Relaxed structures from a DFT study of Ir-Al divacancy in IrAl (Pm-3m)

They can include metastable forms and reference structures, such as a clean host or a free molecule. Learned potentials proposed many of the starting structures, and made any amorphous part.

A periodic cell (53 Al and 53 Ir atoms), relaxed in r2SCAN:
106
Lattice="8.9808 8.9808 0 8.9808 0 8.9808 8.9808 -8.9808 0" pbc="T T T"
Ir 8.972 -5.962 0.003
Ir 5.983 -3.001 0.003
Ir 8.982 -2.974 0.001
Ir 11.981 -2.987 0.004
Ir 14.968 -2.984 0.004
Ir 3.007 0.006 0.006
Ir 8.992 0.005 0.005
Ir 11.963 0.002 0.002
Ir 14.948 0.002 0.001
Ir 8.989 2.972 0.005
Ir 11.978 2.993 0.002
Ir 14.971 2.989 0.002
Ir 8.981 5.961 0
Ir 11.976 5.986 0.005
Al 10.464 -7.543 1.438
Al 16.546 -1.42 1.417
Al 16.56 1.411 1.41
Al 10.407 7.579 1.419
Al 13.471 -4.556 1.494
Al 7.487 -4.493 1.494
Al 10.488 -4.506 1.494
Al 7.476 -1.48 1.492
Al 10.475 -1.493 1.493
Al 13.479 -1.496 1.494
Al 4.486 -1.43 1.494
Al 7.425 1.491 1.491
Al 10.474 1.493 1.493
Al 13.48 1.494 1.494
Al 7.475 4.482 1.494
Al 10.475 4.497 1.494
Al 13.472 4.493 1.494
Ir 11.961 -5.993 2.987
Ir 5.985 -2.998 2.988
Ir 8.982 -2.994 2.994
Ir 11.978 -2.985 2.988
Ir 14.973 -2.979 2.981
Ir 5.989 -0.003 2.995
Ir 8.989 0.005 2.972
Ir 11.979 0.002 2.993
Ir 14.971 0.002 2.989
Ir 17.952 0.003 3.018
Ir 20.949 -0.001 2.991
Ir 5.993 2.995 2.995
Ir 8.989 2.99 2.99
Ir 11.976 2.99 2.99
Ir 14.975 2.984 2.984
Ir 17.951 2.989 2.989
Ir 8.981 5.989 2.991
Ir 11.972 5.988 2.982
Al 13.47 -7.486 4.425
Al 10.494 -4.509 4.472
Al 13.472 -4.504 4.477
Al 16.45 -4.508 4.473
Al 7.469 -1.476 4.477
Al 10.475 -1.495 4.496
Al 13.472 -1.495 4.491
Al 16.468 -1.496 4.487
Al 19.476 -1.476 4.467
Al 7.475 1.494 4.482
Al 10.475 1.495 4.496
Al 13.473 1.494 4.493
Al 16.467 1.495 4.487
Al 19.468 1.494 4.474
Al 10.476 4.491 4.491
Al 13.472 4.491 4.491
Al 16.467 4.493 4.492
Al 13.471 7.501 4.477
Ir 14.973 -5.999 6.001
Ir 8.981 -2.992 5.989
Ir 11.968 -2.986 5.994
Ir 14.969 -2.992 5.989
Ir 17.963 -2.995 5.986
Ir 20.956 -2.992 5.989
Ir 8.981 0 5.961
Ir 11.976 0.005 5.985
Ir 14.964 0.003 5.979
Ir 17.963 0.001 6.007
Ir 20.962 0.005 5.994
Ir 23.949 0.004 5.996
Ir 8.981 2.991 5.989
Ir 11.972 2.982 5.988
Ir 14.966 2.988 5.982
Ir 17.962 2.994 5.987
Ir 20.959 2.988 5.996
Ir 14.975 5.995 5.995
Al 13.472 -4.489 7.486
Al 16.468 -4.493 7.484
Al 19.476 -4.514 7.504
Al 13.461 -1.48 7.5
Al 16.454 -1.477 7.504
Al 19.456 -1.494 7.487
Al 22.459 -1.495 7.486
Al 16.457 1.493 7.501
Al 19.456 1.494 7.487
Al 22.459 1.495 7.485
Al 13.471 4.477 7.5
Al 16.45 4.477 7.505
Al 19.456 4.497 7.485
Al 16.546 -7.563 7.561
Al 10.414 -1.398 7.582
Al 10.407 1.42 7.578
Al 13.467 1.495 7.55
Al 16.545 7.559 7.559
Ir 20.949 -5.99 8.979
Ir 14.988 -0.01 8.97
Ir 14.969 2.995 8.977

A periodic cell (53 Al and 53 Ir atoms), relaxed in r2SCAN:
106
Lattice="8.9808 8.9808 0 8.9808 0 8.9808 8.9808 -8.9808 0" pbc="T T T"
Ir 6.002 -5.996 0.003
Ir 5.965 0.008 0.007
Ir 14.991 0.008 0.007
Ir 5.973 2.985 0.003
Ir 8.978 2.97 0.002
Ir 11.978 2.97 0.002
Ir 10.478 -7.956 1.024
Al 4.394 -1.433 1.441
Al 16.562 -1.433 1.441
Al 4.232 1.371 1.37
Al 16.724 1.371 1.37
Al 10.478 7.589 1.392
Al 7.489 -4.5 1.492
Al 10.478 -4.497 1.516
Al 13.467 -4.5 1.492
Al 7.468 -1.485 1.489
Al 10.478 -1.489 1.484
Al 13.488 -1.485 1.489
Al 7.463 1.49 1.489
Al 10.478 1.487 1.486
Al 13.493 1.49 1.489
Al 7.485 4.487 1.49
Al 10.478 4.49 1.488
Al 13.472 4.487 1.49
Ir 8.982 -5.988 2.992
Ir 11.975 -5.988 2.992
Ir 5.982 -2.988 2.981
Ir 8.981 -2.98 2.987
Ir 11.975 -2.98 2.987
Ir 14.974 -2.988 2.981
Ir 5.973 0.004 2.984
Ir 8.978 0.003 2.969
Ir 11.978 0.003 2.969
Ir 14.983 0.004 2.984
Ir 5.979 2.978 2.977
Ir 8.981 2.988 2.987
Ir 11.975 2.988 2.987
Ir 14.978 2.978 2.977
Ir 8.988 5.985 2.984
Ir 11.968 5.985 2.984
Ir 17.982 -0.012 3.082
Ir 20.936 -0.012 3.082
Al 13.467 -7.488 4.479
Al 10.478 -4.495 4.485
Al 13.458 -4.504 4.476
Al 16.455 -4.499 4.481
Al 7.482 -1.489 4.486
Al 10.478 -1.494 4.491
Al 13.474 -1.489 4.486
Al 16.46 -1.493 4.486
Al 19.459 -1.511 4.507
Al 7.485 1.491 4.485
Al 10.478 1.489 4.489
Al 13.472 1.491 4.485
Al 16.47 1.493 4.479
Al 19.459 1.517 4.482
Al 10.478 4.487 4.485
Al 13.482 4.482 4.481
Al 16.479 4.477 4.476
Al 13.477 7.488 4.486
Ir 14.974 -5.999 5.992
Ir 8.986 -2.989 5.99
Ir 11.97 -2.989 5.99
Ir 14.957 -2.988 5.992
Ir 17.955 -2.994 5.985
Ir 6.004 0 5.994
Ir 8.987 -0.008 5.968
Ir 11.969 -0.008 5.968
Ir 14.953 0 5.994
Ir 17.951 -0.004 6.017
Ir 20.966 -0.004 6.017
Ir 8.988 2.985 5.984
Ir 11.968 2.985 5.984
Ir 14.963 2.982 5.992
Ir 17.962 2.989 5.999
Ir 20.956 2.989 5.999
Ir 11.982 5.987 5.985
Ir 14.98 5.993 5.992
Al 16.562 -7.539 7.546
Al 13.474 -4.494 7.49
Al 16.46 -4.493 7.487
Al 19.459 -4.472 7.469
Al 16.444 -1.488 7.492
Al 19.459 -1.488 7.491
Al 22.474 -1.488 7.492
Al 13.375 1.442 7.546
Al 16.449 1.49 7.495
Al 19.459 1.485 7.491
Al 22.469 1.49 7.495
Al 13.477 4.487 7.487
Al 16.463 4.487 7.49
Al 19.459 4.492 7.486
Al 13.369 -1.416 7.564
Al 10.478 -1.348 7.631
Al 10.478 1.393 7.588
Al 16.568 7.565 7.564
Ir 17.982 -5.898 8.968
Ir 20.936 -5.898 8.968
Ir 14.953 -2.986 8.98
Ir 17.951 -2.963 8.976
Ir 20.967 -2.963 8.976
Ir 17.96 -0.001 8.978
Ir 20.957 -0.001 8.978
Ir 14.985 5.995 8.98
Ir 17.968 5.969 8.972
Ir 20.95 5.969 8.972

A periodic cell (53 Al and 53 Ir atoms), relaxed in r2SCAN:
106
Lattice="8.9808 8.9808 0 8.9808 0 8.9808 8.9808 -8.9808 0" pbc="T T T"
Ir 8.944 -5.944 0.021
Ir 3.05 -0.049 0.02
Al 10.358 -7.616 1.253
Al 16.543 -1.432 1.403
Al 16.541 1.413 1.405
Al 10.406 7.547 1.405
Al 7.493 -4.511 1.472
Al 10.478 -4.52 1.472
Al 13.452 -4.523 1.465
Al 4.482 -1.501 1.472
Al 7.491 -1.503 1.474
Al 10.476 -1.504 1.476
Al 13.477 -1.507 1.478
Al 4.474 1.484 1.472
Al 7.489 1.482 1.476
Al 10.475 1.482 1.478
Al 13.478 1.482 1.478
Al 7.487 4.483 1.478
Al 10.476 4.484 1.478
Al 13.469 4.475 1.475
Ir 8.988 -0.005 2.944
Ir 11.963 -6.011 2.98
Ir 5.987 -3.006 2.978
Ir 8.982 -3.006 2.977
Ir 11.972 -3.004 2.975
Ir 14.972 -3.003 2.974
Ir 5.987 -0.011 2.977
Ir 11.972 -0.008 2.973
Ir 14.968 -0.013 2.978
Ir 17.964 -0.011 2.995
Ir 5.99 2.979 2.975
Ir 8.985 2.978 2.973
Ir 11.968 2.974 2.97
Ir 14.972 2.973 2.974
Ir 17.966 2.975 2.983
Ir 8.981 5.974 2.978
Ir 11.967 5.978 2.974
Ir 11.969 8.972 2.982
Al 13.471 -7.499 4.475
Al 10.476 -4.504 4.475
Al 13.467 -4.507 4.478
Al 16.481 -4.523 4.494
Al 7.493 -1.501 4.482
Al 10.478 -1.501 4.491
Al 13.452 -1.493 4.494
Al 16.467 -1.507 4.469
Al 19.457 -1.506 4.468
Al 7.493 1.484 4.491
Al 10.469 1.475 4.546
Al 13.455 1.479 4.49
Al 16.468 1.482 4.468
Al 19.456 1.482 4.46
Al 10.472 4.462 4.49
Al 13.457 4.463 4.489
Al 16.471 4.475 4.477
Al 13.469 7.477 4.477
Ir 8.944 -0.049 5.915
Ir 14.966 -6.011 5.982
Ir 11.963 -3.009 5.982
Ir 14.97 -3.004 5.973
Ir 17.966 -3.002 5.973
Ir 11.967 -0.027 5.979
Ir 14.973 -0.008 5.973
Ir 17.964 -0.01 5.984
Ir 20.953 -0.01 5.973
Ir 8.967 2.973 5.979
Ir 11.977 2.984 5.968
Ir 14.976 2.974 5.978
Ir 17.965 2.979 5.973
Ir 20.95 2.975 5.977
Ir 11.968 5.982 5.978
Ir 14.972 5.978 5.979
Ir 17.966 5.97 5.977
Ir 14.963 8.972 5.977
Al 19.449 -4.575 7.477
Al 13.471 -4.504 7.47
Al 16.474 -4.52 7.468
Al 13.455 -1.501 7.468
Al 16.47 -1.505 7.47
Al 19.456 -1.506 7.47
Al 22.458 -1.506 7.47
Al 13.4 1.475 7.477
Al 16.468 1.482 7.47
Al 19.456 1.481 7.471
Al 22.467 1.482 7.47
Al 13.455 4.462 7.473
Al 16.468 4.484 7.47
Al 19.456 4.492 7.47
Al 16.541 7.547 7.539
Al 16.692 -7.616 7.587
Al 10.358 -1.282 7.587
Ir 14.968 -3.006 8.963
Ir 17.969 -2.972 8.957
Ir 20.953 -3.002 8.96
Ir 15.002 -0.006 8.958
Ir 17.969 -0.005 8.957
Ir 20.943 -0.01 8.962
Ir 23.932 -0.011 8.963
Ir 11.967 2.973 8.979
Ir 14.973 2.978 8.961
Ir 17.964 2.968 8.962
Ir 20.953 2.979 8.962
Ir 23.944 2.975 8.961
Ir 14.968 5.974 8.965
Ir 17.964 5.957 8.963
Ir 20.95 5.97 8.961

A periodic cell (53 Al and 53 Ir atoms), relaxed in r2SCAN:
106
Lattice="8.9808 8.9808 0 8.9808 0 8.9808 8.9808 -8.9808 0" pbc="T T T"
Ir 5.967 -2.989 0.006
Ir 8.967 -2.955 0.011
Ir 11.951 -2.984 0.008
Ir 14.947 -2.989 0.004
Ir 6.001 0.012 0.011
Ir 8.968 0.012 0.012
Ir 11.941 0.007 0.007
Ir 14.93 0.007 0.006
Ir 5.971 2.996 0.008
Ir 8.963 2.986 0.007
Ir 11.952 2.996 0.007
Ir 14.942 2.993 0.008
Ir 8.962 5.975 0.006
Ir 11.948 5.987 0.008
Al 16.52 -1.416 1.43
Al 16.672 1.382 1.381
Al 10.338 7.716 1.381
Al 10.448 -4.557 1.492
Al 7.472 -4.502 1.501
Al 13.435 -4.502 1.496
Al 4.453 -1.483 1.501
Al 7.469 -1.487 1.499
Al 10.455 -1.489 1.499
Al 13.457 -1.489 1.499
Al 4.398 1.493 1.492
Al 7.467 1.499 1.499
Al 10.454 1.499 1.498
Al 13.465 1.499 1.498
Al 7.467 4.502 1.499
Al 10.455 4.51 1.498
Al 13.45 4.495 1.499
Ir 11.957 -5.979 3.001
Ir 14.955 -5.989 2.991
Ir 8.965 -2.984 2.995
Ir 11.947 -2.981 2.991
Ir 14.951 -2.985 2.99
Ir 17.945 -2.994 2.992
Ir 5.971 0.009 2.995
Ir 8.963 0.007 2.985
Ir 11.952 0.008 2.996
Ir 14.943 0.009 2.992
Ir 20.927 -0.009 2.99
Ir 8.963 2.996 2.996
Ir 11.948 2.993 2.992
Ir 14.945 2.987 2.987
Ir 17.927 2.991 2.99
Ir 11.943 5.99 2.987
Ir 14.95 5.994 2.996
Ir 17.904 -0.032 3.054
Al 19.429 1.492 4.423
Al 13.435 -7.485 4.479
Al 10.452 -4.502 4.479
Al 13.436 -4.5 4.48
Al 16.45 -4.488 4.492
Al 7.466 -1.489 4.5
Al 10.455 -1.489 4.501
Al 13.448 -1.486 4.492
Al 16.453 -1.483 4.486
Al 19.438 -1.483 4.478
Al 7.467 1.5 4.501
Al 10.455 1.499 4.509
Al 13.45 1.5 4.494
Al 16.453 1.502 4.478
Al 10.455 4.495 4.494
Al 13.447 4.491 4.49
Al 16.46 4.476 4.475
Al 13.431 7.505 4.475
Ir 14.951 -5.99 5.995
Ir 17.945 -5.988 5.986
Ir 11.946 -2.985 5.995
Ir 14.947 -2.989 5.991
Ir 17.943 -2.989 5.992
Ir 20.932 -2.986 5.994
Ir 8.962 0.007 5.974
Ir 11.948 0.009 5.986
Ir 14.948 0.006 5.992
Ir 17.948 0.012 6.025
Ir 20.932 0.009 5.996
Ir 23.928 0.005 5.991
Ir 11.943 2.987 5.989
Ir 14.95 2.996 5.994
Ir 17.945 2.996 5.996
Ir 20.928 2.992 5.999
Ir 14.951 5.996 5.995
Ir 17.941 5.992 5.991
Al 13.448 -4.488 7.494
Al 16.453 -4.494 7.497
Al 19.438 -4.502 7.497
Al 13.442 -1.483 7.497
Al 16.451 -1.485 7.495
Al 19.436 -1.487 7.493
Al 22.437 -1.489 7.491
Al 13.434 1.502 7.497
Al 16.449 1.5 7.493
Al 19.436 1.499 7.491
Al 22.438 1.5 7.491
Al 13.431 4.476 7.504
Al 16.447 4.501 7.491
Al 19.436 4.501 7.491
Al 16.52 -7.55 7.564
Al 10.386 -1.416 7.564
Al 16.522 7.567 7.566
Al 10.338 1.382 7.716
Ir 17.905 -5.926 8.948
Ir 12.01 -0.032 8.948
Ir 20.927 -5.99 8.971
